Relaxed point defects in AgSbSe (Pnma)

Each is one defect in a periodic cell, named by the atoms that it adds and removes. Nearby atoms may have rearranged, and its site needn't be the most stable one. Unless it was free, the lattice is the bulk crystal's, which may come from another functional.

One Ag vacancy (Ag23Sb24Se24), relaxed in r2SCAN+rVV10:
71
Lattice="0 0 12.7028 12.7042 0 0 12.7042 12.8846 12.7028" pbc="T T T"
Se 10.668 1.074 1.189
Se 4.097 1.074 1.731
Sb 13.094 1.074 2.094
Ag 8.593 1.074 2.836
Ag 4.153 3.057 3.411
Sb 12.54 3.155 4.041
Se 8.461 3.218 4.361
Se 14.856 3.21 5.161
Sb 6.103 3.201 5.394
Ag 10.564 3.217 5.968
Ag 2.218 1.074 6.697
Ag 14.928 5.35 6.667
Sb 6.534 1.074 7.315
Sb 6.533 5.342 7.302
Se 10.59 1.074 7.493
Se 10.631 5.345 7.518
Se 4.214 1.074 8.422
Se 16.915 5.322 8.413
Sb 12.91 1.074 8.597
Sb 12.962 5.357 8.607
Ag 8.569 1.074 9.189
Ag 8.568 5.374 9.168
Ag 16.827 7.516 9.856
Ag 3.979 3.21 10.001
Sb 12.496 3.214 10.501
Sb 12.505 7.516 10.473
Se 8.474 3.23 10.687
Se 8.471 7.516 10.69
Se 14.823 7.516 11.586
Se 14.721 2.976 11.714
Sb 6.135 3.206 11.76
Sb 18.835 7.516 11.763
Sb 18.839 11.826 11.76
Ag 10.477 3.217 12.395
Ag 10.503 7.516 12.38
Ag 23.181 11.815 12.395
Ag 14.946 5.25 12.936
Ag 14.946 9.782 12.936
Sb 6.574 5.359 13.643
Sb 19.278 9.673 13.643
Sb 6.537 1.074 13.668
Se 10.605 5.373 13.893
Se 10.605 9.659 13.893
Se 16.943 5.333 14.712
Se 16.943 9.699 14.712
Sb 12.963 5.37 14.929
Sb 12.963 9.662 14.929
Ag 8.56 5.378 15.571
Ag 21.264 9.654 15.571
Ag 16.857 11.975 16.114
Ag 16.838 7.516 16.158
Sb 12.54 11.877 16.744
Sb 12.492 7.516 16.818
Se 8.44 7.516 17.099
Se 21.165 11.814 17.063
Se 14.829 7.516 17.891
Se 14.856 11.822 17.864
Sb 18.789 7.516 18.139
Sb 18.807 11.831 18.097
Ag 23.269 11.815 18.67
Ag 10.511 7.516 18.751
Ag 14.928 9.682 19.37
Sb 19.237 9.69 20.004
Se 10.631 9.687 20.221
Se 16.915 9.71 21.116
Sb 12.962 9.675 21.309
Ag 21.272 9.658 21.871
Ag 16.683 11.822 22.704
Sb 12.496 11.818 23.204
Se 21.178 11.802 23.39
Se 14.721 12.056 24.416
